Relaxed structures from a DFT study of these cases:
- pentakis(dimethylamido)tantalum adsorbed on a full inhibitor layer of butanethiol (bound by BuSH → C4H9S* + ½ H2; 6.1 per nm²) on bare Cu(111)
- the reaction [C4H9S]* + Ta(NMe2)5 → NMe2* + [C4H9S]Ta(NMe2)4 (Ta(NMe2)5 = pentakis(dimethylamido)tantalum) at a full inhibitor layer of butanethiol (bound by BuSH → C4H9S* + ½ H2; 6.1 per nm²) on bare Cu(111)
- the reaction Ta(NMe2)5 → Ta(NMe2)4* + NMe2* (Ta(NMe2)5 = pentakis(dimethylamido)tantalum) at a full inhibitor layer of butanethiol (bound by BuSH → C4H9S* + ½ H2; 6.1 per nm²) on bare Cu(111)
- the reaction Ta(NMe2)5 → C10H29N5Ta* + H* (by C-H scission; Ta(NMe2)5 = pentakis(dimethylamido)tantalum) at a full inhibitor layer of butanethiol (bound by BuSH → C4H9S* + ½ H2; 6.1 per nm²) on bare Cu(111)
- pentakis(dimethylamido)tantalum adsorbed on a full inhibitor layer of butanethiol (bound by BuSH → C4H9S* + ½ H2; 6.1 per nm²), less one molecule per cell, on bare Cu(111)
- the reaction [C4H9S]* + Ta(NMe2)5 → NMe2* + [C4H9S]Ta(NMe2)4 (Ta(NMe2)5 = pentakis(dimethylamido)tantalum) at a full inhibitor layer of butanethiol (bound by BuSH → C4H9S* + ½ H2; 6.1 per nm²), less one molecule per cell, on bare Cu(111)
- the reaction Ta(NMe2)5 → Ta(NMe2)4* + NMe2* (Ta(NMe2)5 = pentakis(dimethylamido)tantalum) at a full inhibitor layer of butanethiol (bound by BuSH → C4H9S* + ½ H2; 6.1 per nm²), less one molecule per cell, on bare Cu(111)
- the reaction Ta(NMe2)5 → C10H29N5Ta* + H* (by C-H scission; Ta(NMe2)5 = pentakis(dimethylamido)tantalum) at a full inhibitor layer of butanethiol (bound by BuSH → C4H9S* + ½ H2; 6.1 per nm²), less one molecule per cell, on bare Cu(111)

They can include metastable forms and reference structures, such as a clean host or a free molecule. Learned potentials proposed many of the starting structures, and made any amorphous part.

A slab (C42Cu108H102N5S8Ta), relaxed in r2SCAN+rVV10 with the first 54 atoms held:
266
Lattice="13.0813 0 0 -6.5407 11.3288 0 0 0 32.5" pbc="T T F"
Cu 2.907 0 6
Cu 7.267 0 6
Cu 11.628 0 6
Cu 0.727 1.259 6
Cu 5.087 1.259 6
Cu 9.448 1.259 6
Cu -1.454 2.518 6
Cu 2.907 2.518 6
Cu 7.267 2.518 6
Cu 0.727 3.776 6
Cu 5.087 3.776 6
Cu 9.448 3.776 6
Cu -1.454 5.035 6
Cu 2.907 5.035 6
Cu 7.267 5.035 6
Cu -3.634 6.294 6
Cu 0.727 6.294 6
Cu 5.087 6.294 6
Cu -1.454 7.553 6
Cu 2.907 7.553 6
Cu 7.267 7.553 6
Cu -3.634 8.811 6
Cu 0.727 8.811 6
Cu 5.087 8.811 6
Cu -5.814 10.07 6
Cu -1.453 10.07 6
Cu 2.907 10.07 6
Cu 1.454 0 8.056
Cu 5.814 0 8.056
Cu 10.174 0 8.056
Cu -0.727 1.259 8.056
Cu 3.634 1.259 8.056
Cu 7.994 1.259 8.056
Cu 1.454 2.518 8.056
Cu 5.814 2.518 8.056
Cu 10.174 2.518 8.056
Cu -0.727 3.776 8.056
Cu 3.634 3.776 8.056
Cu 7.994 3.776 8.056
Cu -2.907 5.035 8.056
Cu 1.454 5.035 8.056
Cu 5.814 5.035 8.056
Cu -0.727 6.294 8.056
Cu 3.634 6.294 8.056
Cu 7.994 6.294 8.056
Cu -2.907 7.553 8.056
Cu 1.454 7.553 8.056
Cu 5.814 7.553 8.056
Cu -5.087 8.811 8.056
Cu -0.727 8.811 8.056
Cu 3.634 8.811 8.056
Cu -2.907 10.07 8.056
Cu 1.454 10.07 8.056
Cu 5.814 10.07 8.056
Cu 0.002 0.015 10.124
Cu 6.494 1.244 10.125
Cu 2.185 1.262 10.066
Cu 10.889 1.261 10.099
Cu -0.001 2.505 10.114
Cu 4.338 2.53 10.11
Cu 8.691 2.516 10.107
Cu 2.186 3.743 10.099
Cu 6.516 3.735 10.12
Cu 10.898 3.746 10.119
Cu -0.034 5.022 10.091
Cu 4.354 5.019 10.092
Cu 8.727 5.023 10.104
Cu -2.183 6.297 10.121
Cu 2.195 6.287 10.103
Cu 6.533 6.303 10.114
Cu -0.013 7.535 10.081
Cu 4.363 7.527 10.112
Cu 8.715 7.531 10.102
Cu -2.195 8.797 10.123
Cu 2.189 8.796 10.111
Cu 6.513 8.804 10.113
Cu -4.374 10.047 10.08
Cu -0.001 10.071 10.105
Cu 4.367 10.095 10.111
Cu -2.175 11.298 10.099
Cu 2.166 11.299 10.107
Cu 9.436 1.247 12.072
Cu 4.953 1.293 12.138
Cu 0.728 3.811 12.078
Cu 2.868 4.995 12.089
Cu 7.284 5.008 12.073
Cu -3.645 6.322 12.148
Cu 0.736 6.261 12.086
Cu -3.62 8.792 12.131
Cu 0.741 8.782 12.079
Cu 5.034 8.808 12.133
Cu 7.191 10.116 12.102
Cu -3.672 11.247 12.059
Cu 11.644 0.02 12.201
Cu 0.863 1.326 12.157
Cu -1.382 2.517 12.206
Cu 7.23 2.505 12.198
Cu 9.432 3.68 12.159
Cu 5.055 3.769 12.174
Cu -1.453 5.024 12.168
Cu 5.108 6.281 12.177
Cu -1.401 7.518 12.194
Cu 2.887 7.465 12.191
Cu 7.235 7.524 12.187
Cu -1.429 10.076 12.179
Cu 2.904 10.116 12.178
Cu 0.726 11.302 12.171
S 3.049 1.629 13.472
S 10.066 4.975 13.923
S -5.045 8.824 13.886
S 6.87 1.194 14.023
S 4.793 5.046 14.038
S 3.364 8.799 13.979
S 11.534 1.268 14.1
S -1.472 8.809 14.065
H -0.171 4.217 14.568
H 7.108 5.329 14.743
H -0.315 5.952 14.717
H 0.692 7.999 14.819
H 4.158 0.034 14.882
H 5.407 7.926 14.919
H 0.568 9.755 14.944
H 8.96 0.468 15.01
H 0.585 1.976 15.04
H 6.528 3.681 15.01
H 5.374 9.704 14.964
H 0.398 0.215 15.068
C 3.381 0.779 15.068
H 8.75 2.218 15.145
C 6.265 4.737 15.115
C 0.034 8.817 15.122
H -3.87 7.199 15.19
C 4.793 8.799 15.155
H 2.47 0.246 15.347
C -0.115 1.163 15.257
C 8.243 1.255 15.256
C -0.504 5.012 15.25
H 2.122 4.333 15.433
C 8.421 7.911 15.442
C -1.99 4.865 15.472
H 2.033 6.061 15.671
H 7.518 7.356 15.713
H 4.698 2.291 15.822
H -2.245 3.894 15.908
H -2.381 5.657 16.12
C 3.803 1.75 16.152
C 1.825 5.1 16.153
H -3.36 9.416 16.223
H 3.024 2.504 16.306
C 0.351 4.966 16.514
C -4.242 8.857 16.548
C 5.927 5.081 16.554
H 5.633 6.135 16.623
C -0.374 8.685 16.58
C 4.27 8.754 16.578
H 7.167 0.107 16.713
C 7.677 1.075 16.651
C -0.616 1.235 16.691
H -0.977 7.777 16.71
H 3.709 7.823 16.727
H -5.038 9.586 16.728
H 3.555 9.572 16.718
H 6.903 1.829 16.834
H -1.158 2.176 16.844
H -1.025 9.526 16.849
H 11.732 0.437 16.856
H 5.047 4.504 16.864
H 2.475 5.008 17.027
H 0.18 4.025 17.052
H 7.967 5.369 17.191
H 0.054 5.771 17.201
H 4.937 0.352 17.326
H 1.456 7.787 17.267
H 1.452 9.531 17.321
H 7.368 3.745 17.426
H 1.042 0.171 17.538
C 4.08 1.021 17.461
H 1.253 1.908 17.521
C 7.084 4.799 17.507
H 6.104 8.069 17.483
C 0.83 8.651 17.512
H 5.907 9.806 17.499
H 9.488 0.368 17.572
H 9.291 2.105 17.632
H -3.118 7.394 17.618
C 5.366 8.864 17.632
H 3.227 0.379 17.703
C 0.517 1.118 17.703
C 8.746 1.158 17.735
C -3.929 8.098 17.832
H 8.286 7.49 18.119
H -2.029 4.84 18.283
H 5.209 2.604 18.411
C 4.337 1.977 18.615
H -2.665 9.611 18.737
H 3.478 2.639 18.765
C 6.731 5.123 18.953
C 0.446 8.619 18.983
C 4.803 8.785 19.045
C -3.536 9.003 18.991
C 8.157 1.038 19.135
C 0.045 1.194 19.148
H 6.553 6.194 19.093
H -1.771 6.378 19.127
H 7.574 0.119 19.231
C -2.269 5.409 19.188
H 9.729 5.577 19.192
H 2.035 6.187 19.154
H 4.288 7.834 19.205
H -0.229 9.444 19.226
H 4.077 9.586 19.219
H -4.352 9.686 19.248
H 5.819 4.602 19.258
H 3.501 5.211 19.312
H -0.063 7.687 19.252
H 12.35 0.45 19.354
H 7.486 1.875 19.351
H -0.369 2.186 19.362
H 4.522 1.445 19.553
H 10.557 2.842 19.587
H 7.524 4.819 19.639
H 1.328 8.704 19.623
H 0.871 1.035 19.847
H 5.588 8.875 19.801
H 8.933 1.021 19.905
C 2.619 5.587 19.855
H -3.291 8.424 19.888
N 1.84 4.493 20.386
Cu 0.052 4.557 20.4
N -1.839 4.683 20.387
C 10.481 3.433 20.506
H 3.004 6.263 20.643
H 9.418 3.643 20.684
H 3.544 3.383 20.916
H 8.86 6.078 20.858
H 10.863 2.825 21.33
C 2.604 3.748 21.355
H -0.681 9.302 21.547
H 2.045 2.881 21.714
H 1.417 8.082 21.77
C 8.64 6.294 21.899
H 8.239 7.315 21.95
H 2.895 4.356 22.236
H 7.846 5.613 22.234
Ta -1.403 5.641 22.261
H -2.146 8.641 22.295
H 1.41 6.43 22.376
N -0.473 7.374 22.381
C -1.061 8.703 22.383
C 0.975 7.422 22.525
N -3.249 6.164 22.717
H -0.815 9.234 23.313
H 1.263 7.795 23.517
N -0.959 4.298 23.634
H 1.095 4.732 23.725
H 10.145 3.597 23.803
H 11.391 2.354 24.025
H 0.689 3.039 24.018
C -3.531 6.557 24.094
H -3.857 7.605 24.146
C -1.947 3.404 24.22
C 0.363 4.072 24.19
H 8.751 5.938 24.525
H -2.641 6.449 24.719
H -1.999 3.536 25.309
H 0.37 4.254 25.273

A slab (C32Cu108H72S8), relaxed in r2SCAN+rVV10 with the first 54 atoms held:
220
Lattice="13.0813 0 0 -6.5407 11.3288 0 0 0 27.5" pbc="T T F"
Cu 2.907 0 6
Cu 7.267 0 6
Cu 11.628 0 6
Cu 0.727 1.259 6
Cu 5.087 1.259 6
Cu 9.448 1.259 6
Cu -1.454 2.518 6
Cu 2.907 2.518 6
Cu 7.267 2.518 6
Cu 0.727 3.776 6
Cu 5.087 3.776 6
Cu 9.448 3.776 6
Cu -1.454 5.035 6
Cu 2.907 5.035 6
Cu 7.267 5.035 6
Cu -3.634 6.294 6
Cu 0.727 6.294 6
Cu 5.087 6.294 6
Cu -1.454 7.553 6
Cu 2.907 7.553 6
Cu 7.267 7.553 6
Cu -3.634 8.811 6
Cu 0.727 8.811 6
Cu 5.087 8.811 6
Cu -5.814 10.07 6
Cu -1.453 10.07 6
Cu 2.907 10.07 6
Cu 1.454 0 8.055
Cu 5.814 0 8.055
Cu 10.174 0 8.055
Cu -0.727 1.259 8.055
Cu 3.634 1.259 8.055
Cu 7.994 1.259 8.055
Cu 1.454 2.518 8.055
Cu 5.814 2.518 8.055
Cu 10.174 2.518 8.055
Cu -0.727 3.776 8.055
Cu 3.634 3.776 8.055
Cu 7.994 3.776 8.055
Cu -2.907 5.035 8.055
Cu 1.454 5.035 8.055
Cu 5.814 5.035 8.055
Cu -0.727 6.294 8.055
Cu 3.634 6.294 8.055
Cu 7.994 6.294 8.055
Cu -2.907 7.553 8.055
Cu 1.454 7.553 8.055
Cu 5.814 7.553 8.055
Cu -5.087 8.811 8.055
Cu -0.727 8.811 8.055
Cu 3.634 8.811 8.055
Cu -2.907 10.07 8.055
Cu 1.454 10.07 8.055
Cu 5.814 10.07 8.055
Cu 0.004 0.011 10.127
Cu 6.49 1.245 10.128
Cu 2.183 1.262 10.07
Cu 10.887 1.26 10.098
Cu 0.001 2.503 10.113
Cu 4.337 2.53 10.112
Cu 8.689 2.515 10.106
Cu 2.186 3.743 10.099
Cu 6.517 3.736 10.12
Cu 10.896 3.747 10.115
Cu -0.034 5.02 10.091
Cu 4.354 5.02 10.092
Cu 8.723 5.025 10.101
Cu -2.183 6.299 10.118
Cu 2.194 6.283 10.103
Cu 6.533 6.305 10.114
Cu -0.011 7.536 10.083
Cu 4.362 7.528 10.11
Cu 8.713 7.538 10.099
Cu -2.193 8.799 10.125
Cu 2.184 8.795 10.116
Cu 6.511 8.806 10.117
Cu -4.373 10.049 10.083
Cu 0.001 10.071 10.104
Cu 4.365 10.092 10.107
Cu -2.177 11.301 10.101
Cu 2.164 11.302 10.106
Cu 9.436 1.254 12.076
Cu 0.731 3.809 12.079
Cu 2.872 4.988 12.095
Cu 7.282 5.01 12.076
Cu -3.648 6.328 12.133
Cu 0.737 6.257 12.087
Cu -3.611 8.793 12.137
Cu 0.733 8.784 12.096
Cu 5.032 8.808 12.137
Cu 7.197 10.111 12.115
Cu -3.671 11.247 12.064
Cu 11.645 0.014 12.186
Cu 0.86 1.325 12.171
Cu 4.941 1.301 12.153
Cu -1.383 2.525 12.192
Cu 7.228 2.507 12.2
Cu 9.425 3.688 12.151
Cu 5.057 3.771 12.174
Cu -1.454 5.026 12.161
Cu 5.107 6.283 12.178
Cu -1.398 7.512 12.193
Cu 2.881 7.455 12.183
Cu 7.235 7.523 12.187
Cu -1.426 10.093 12.172
Cu 2.898 10.127 12.166
Cu 0.727 11.308 12.172
S 3.015 1.631 13.477
S 10.054 4.971 13.897
S -5.041 8.806 13.885
S 3.39 8.8 13.938
S 6.863 1.196 14.019
S 4.81 5.043 14.038
S -1.421 8.827 14.04
S 11.532 1.267 14.063
H -0.13 4.322 14.513
H 7.132 5.306 14.72
H -0.429 6.016 14.828
H 4.138 0.077 14.919
H 0.713 8.027 14.888
H 8.938 0.462 15.029
H 6.536 3.665 15.004
H 5.391 7.931 14.96
H 5.339 9.708 15.027
H 0.561 9.781 15.04
H 0.385 0.225 15.068
C 3.337 0.801 15.09
H 0.521 1.993 15.12
C 6.289 4.725 15.107
H 8.732 2.214 15.165
H -3.847 7.207 15.208
C 0.034 8.833 15.178
C 4.76 8.795 15.183
C -0.16 1.151 15.276
C 8.223 1.251 15.273
C -0.526 5.017 15.269
H 2.437 0.244 15.357
H 2.169 4.446 15.469
C -1.994 4.71 15.455
C 8.426 7.899 15.451
H 10.896 3.657 15.702
H 1.933 6.162 15.717
H 7.529 7.327 15.701
H 4.597 2.359 15.849
C 3.717 1.792 16.172
C 1.797 5.182 16.186
H -2.482 5.378 16.198
H 2.911 2.52 16.313
H -3.388 9.414 16.273
C 0.333 4.928 16.524
C 5.98 5.083 16.549
H 5.672 6.133 16.61
C -0.463 8.66 16.603
C 4.169 8.721 16.577
C -4.281 8.853 16.565
H 7.124 0.113 16.725
C 7.646 1.075 16.664
C 12.338 1.151 16.677
H -1.084 7.756 16.662
H 3.612 7.783 16.681
H 3.44 9.529 16.702
H -5.087 9.584 16.702
H 11.628 0.321 16.77
H 6.883 1.841 16.845
H 11.745 2.063 16.834
H 5.119 4.498 16.892
H -1.124 9.497 16.859
H 0.216 3.938 16.984
H 2.436 5.14 17.073
H 8.033 5.424 17.114
H 4.836 0.383 17.347
H -0.025 5.65 17.27
H 7.484 3.792 17.393
H 1.316 7.726 17.369
C 4.003 1.08 17.491
C 7.173 4.84 17.469
H 5.976 8.034 17.533
H 9.452 0.35 17.583
H 9.279 2.092 17.647
C 0.663 8.565 17.627
H 1.288 9.463 17.568
H 5.757 9.767 17.591
H 0.881 0.133 17.659
C 8.717 1.146 17.746
H 1.027 1.877 17.663
C 5.222 8.815 17.677
H 3.138 0.469 17.765
C 0.306 1.059 17.777
H -3.216 7.398 17.753
Cu 10.613 4.262 17.915
C -4.035 8.12 17.88
H 8.163 7.527 18.136
H 5.218 2.634 18.383
C 4.328 2.046 18.62
H 3.505 2.748 18.785
H -2.83 9.668 18.805
C 6.88 5.183 18.923
H 6.557 6.222 19.027
C 0.136 8.395 19.045
C -3.715 9.068 19.027
H -0.49 7.502 19.126
C 4.604 8.689 19.063
C 8.141 1.047 19.15
C -0.324 1.113 19.161
H 4.102 7.725 19.179
H 3.857 9.471 19.228
H -4.545 9.758 19.205
H 7.585 0.114 19.282
H 12.054 0.288 19.304
H 7.453 1.873 19.348
H -0.883 2.046 19.291
H 6.082 4.554 19.323
H -0.476 9.251 19.342
H 7.767 5.043 19.546
H 4.517 1.522 19.559
H 0.95 8.302 19.767
H 5.357 8.773 19.85
H 8.927 1.081 19.907
H 0.427 1.056 19.951
H -3.527 8.523 19.954

A slab (C42Cu108H102N5S8Ta, net moment 0.9 μB), relaxed in r2SCAN+rVV10 with the first 54 atoms held:
266
Lattice="13.0813 0 0 -6.5407 11.3288 0 0 0 32.5" pbc="T T F"
Cu 2.907 0 6
Cu 7.267 0 6
Cu 11.628 0 6
Cu 0.727 1.259 6
Cu 5.087 1.259 6
Cu 9.448 1.259 6
Cu -1.454 2.518 6
Cu 2.907 2.518 6
Cu 7.267 2.518 6
Cu 0.727 3.776 6
Cu 5.087 3.776 6
Cu 9.448 3.776 6
Cu -1.454 5.035 6
Cu 2.907 5.035 6
Cu 7.267 5.035 6
Cu -3.634 6.294 6
Cu 0.727 6.294 6
Cu 5.087 6.294 6
Cu -1.454 7.553 6
Cu 2.907 7.553 6
Cu 7.267 7.553 6
Cu -3.634 8.811 6
Cu 0.727 8.811 6
Cu 5.087 8.811 6
Cu -5.814 10.07 6
Cu -1.453 10.07 6
Cu 2.907 10.07 6
Cu 1.454 0 8.056
Cu 5.814 0 8.056
Cu 10.174 0 8.056
Cu -0.727 1.259 8.056
Cu 3.634 1.259 8.056
Cu 7.994 1.259 8.056
Cu 1.454 2.518 8.056
Cu 5.814 2.518 8.056
Cu 10.174 2.518 8.056
Cu -0.727 3.776 8.056
Cu 3.634 3.776 8.056
Cu 7.994 3.776 8.056
Cu -2.907 5.035 8.056
Cu 1.454 5.035 8.056
Cu 5.814 5.035 8.056
Cu -0.727 6.294 8.056
Cu 3.634 6.294 8.056
Cu 7.994 6.294 8.056
Cu -2.907 7.553 8.056
Cu 1.454 7.553 8.056
Cu 5.814 7.553 8.056
Cu -5.087 8.811 8.056
Cu -0.727 8.811 8.056
Cu 3.634 8.811 8.056
Cu -2.907 10.07 8.056
Cu 1.454 10.07 8.056
Cu 5.814 10.07 8.056
Cu 0.002 0.015 10.127
Cu 6.493 1.245 10.122
Cu 2.185 1.261 10.067
Cu 10.889 1.261 10.099
Cu -0.001 2.505 10.115
Cu 4.338 2.53 10.111
Cu 8.692 2.517 10.105
Cu 2.185 3.743 10.099
Cu 6.516 3.737 10.118
Cu 10.897 3.747 10.117
Cu -0.034 5.021 10.092
Cu 4.354 5.019 10.094
Cu 8.726 5.024 10.106
Cu -2.184 6.297 10.122
Cu 2.195 6.285 10.103
Cu 6.532 6.303 10.112
Cu -0.012 7.534 10.082
Cu 4.364 7.528 10.112
Cu 8.715 7.532 10.102
Cu -2.193 8.797 10.122
Cu 2.189 8.795 10.112
Cu 6.512 8.806 10.114
Cu -4.374 10.048 10.08
Cu 0 10.07 10.103
Cu 4.367 10.095 10.111
Cu -2.175 11.298 10.1
Cu 2.166 11.3 10.105
Cu 9.435 1.25 12.073
Cu 4.951 1.294 12.142
Cu 0.729 3.81 12.081
Cu 2.87 4.991 12.093
Cu 7.281 5.008 12.075
Cu 0.738 6.26 12.087
Cu -3.615 8.793 12.129
Cu 0.74 8.781 12.084
Cu 5.033 8.81 12.136
Cu 7.191 10.12 12.107
Cu -3.67 11.248 12.061
Cu 11.643 0.023 12.201
Cu 0.865 1.329 12.16
Cu -1.383 2.52 12.205
Cu 7.232 2.508 12.191
Cu 9.431 3.682 12.157
Cu 5.057 3.767 12.178
Cu -1.451 5.024 12.166
Cu -3.645 6.327 12.151
Cu 5.107 6.281 12.18
Cu -1.398 7.516 12.196
Cu 2.886 7.459 12.188
Cu 7.233 7.52 12.179
Cu -1.427 10.078 12.18
Cu 2.901 10.122 12.172
Cu 0.725 11.302 12.164
S 3.041 1.635 13.467
S 10.071 4.98 13.911
S -5.052 8.817 13.867
S 6.852 1.197 14.002
S 4.811 5.044 14.041
S 3.381 8.801 13.958
S 11.519 1.275 14.094
S -1.465 8.811 14.061
H -0.174 4.221 14.587
H -0.309 5.96 14.717
H 7.122 5.317 14.764
H 4.145 0.051 14.893
H 5.403 7.935 14.945
H 0.69 8.008 14.851
H 8.925 0.443 14.999
H 0.564 1.999 15.03
H 6.525 3.677 15.045
H 5.365 9.713 14.984
H 0.56 9.765 14.965
H 0.388 0.237 15.06
C 3.371 0.802 15.074
H 8.74 2.197 15.131
C 6.273 4.737 15.137
C 0.027 8.826 15.142
C 8.22 1.241 15.243
H -3.862 7.23 15.2
C 4.783 8.807 15.167
C -0.129 1.183 15.251
C -0.508 5.025 15.257
H 2.458 0.277 15.359
C 8.411 7.926 15.436
H 2.116 4.359 15.478
C -1.997 4.891 15.469
H 2.024 6.087 15.728
H 7.516 7.356 15.698
H 4.694 2.318 15.811
H -2.262 3.93 15.921
C 3.799 1.783 16.147
H -2.389 5.697 16.098
C 1.808 5.122 16.199
H -3.41 9.461 16.23
H 3.022 2.541 16.293
C 0.328 4.988 16.533
C -4.293 8.893 16.538
C 7.645 1.071 16.634
C 5.923 5.103 16.568
H 5.632 6.159 16.618
C -0.403 8.699 16.594
C 4.228 8.766 16.577
H 7.11 0.116 16.692
C -0.618 1.251 16.689
H -1.001 7.788 16.72
H 3.671 7.832 16.719
H -5.106 9.612 16.682
H 3.504 9.579 16.697
H 6.893 1.846 16.821
H 11.727 0.457 16.858
H -1.15 2.196 16.854
H 5.039 4.535 16.881
H -1.065 9.536 16.85
H 0.15 4.051 17.075
H 2.437 5.022 17.086
H 7.959 5.398 17.219
H 0.02 5.793 17.213
H 4.925 0.393 17.339
H 1.43 7.824 17.305
H 1.398 9.568 17.37
H 1.062 0.182 17.468
H 9.451 0.326 17.531
C 4.073 1.07 17.466
H 1.257 1.92 17.506
H 7.353 3.781 17.489
C 7.071 4.838 17.54
H 6.041 8.091 17.53
C 0.787 8.677 17.546
H 5.846 9.829 17.52
H 9.277 2.064 17.613
H 3.216 0.437 17.717
C 0.533 1.116 17.679
C 8.721 1.124 17.711
H -3.174 7.475 17.678
C 5.301 8.889 17.654
C -4.013 8.159 17.842
H 8.207 7.532 18.099
H -2.129 5.239 18.279
H 5.212 2.659 18.395
C 4.336 2.04 18.607
H 3.481 2.708 18.755
H -2.812 9.691 18.804
C 6.704 5.203 18.973
C 0.382 8.624 19.011
C -3.703 9.092 19.004
C 8.146 0.995 19.115
C 0.101 1.14 19.137
H 10.638 2.972 19.15
H 6.478 6.269 19.07
C 4.706 8.829 19.055
H 7.56 0.077 19.21
H 2.015 6.228 19.181
H 4.181 7.883 19.216
H 3.982 9.637 19.203
H -4.533 9.782 19.183
H 12.396 0.404 19.333
H 7.481 1.832 19.346
H 5.816 4.656 19.301
C -2.37 5.603 19.284
H 9.623 5.726 19.347
H -0.092 7.671 19.265
H -0.326 9.423 19.25
H -0.275 2.13 19.412
H 3.51 5.31 19.419
H -1.902 6.579 19.418
H 4.52 1.517 19.549
H 7.51 4.966 19.671
H 1.25 8.735 19.665
H 0.944 0.927 19.799
H 5.474 8.924 19.826
H 8.931 0.967 19.874
C 2.568 5.624 19.904
H -3.53 8.534 19.928
C 10.475 3.385 20.151
H 9.394 3.527 20.284
N 1.799 4.481 20.33
Cu -0.001 4.554 20.342
N -1.893 4.662 20.306
H 2.863 6.291 20.74
H 10.831 2.658 20.881
H 3.527 3.442 20.94
C 2.531 3.726 21.316
H 8.462 6.25 21.429
H -1.055 9.046 21.528
H 2.001 2.807 21.58
H 1.084 7.865 21.802
H -2.528 8.322 22.196
H 2.712 4.29 22.255
Ta -1.838 5.415 22.271
N -0.807 7.111 22.342
C -1.449 8.416 22.336
H 1.097 6.244 22.495
C 8.352 6.368 22.51
C 0.622 7.224 22.563
H 8.109 7.423 22.71
H 7.486 5.769 22.828
N 9.565 5.963 23.19
H -1.276 8.945 23.284
H 10.774 1.874 23.384
H 0.122 2.424 23.444
H 9.603 3.207 23.437
N -1.465 3.816 23.372
H 0.603 4.123 23.519
H 0.839 7.664 23.547
C 10.583 2.879 23.785
C -0.156 3.409 23.843
C 9.459 6.143 24.628
H 10.546 2.793 24.88
H -0.132 3.344 24.94
H -3.789 7.197 24.89
H 8.619 5.566 25.039
H -2.708 5.811 25.123
